Relaxed crystal structures

Fe4Ga (I4/m), relaxed in r2SCAN:
{"group": "I4/m", "cell": {"a": 5.58, "c": 3.917}, "sites": [["Fe", "8h", 0.2018, 0.4008, 0], ["Ga", "2a", 0, 0, 0]]}

Fe5Ga (Cmmm), relaxed in r2SCAN:
{"group": "Cmmm", "cell": {"a": 3.978, "b": 11.902, "c": 3.063}, "sites": [["Fe", "2a", 0, 0, 0], ["Fe", "4i", 0, 0.329, 0], ["Fe", "4j", 0, 0.1637, 0.5], ["Ga", "2c", 0.5, 0, 0.5]]}

Fe2Ga (Pnma), relaxed in r2SCAN:
{"group": "Pnma", "cell": {"a": 5.209, "b": 3.724, "c": 7.692}, "sites": [["Fe", "4c", 0.0981, 0.25, 0.2525], ["Fe", "4c", 0.142, 0.25, 0.9147], ["Ga", "4c", 0.1534, 0.25, 0.5884]]}
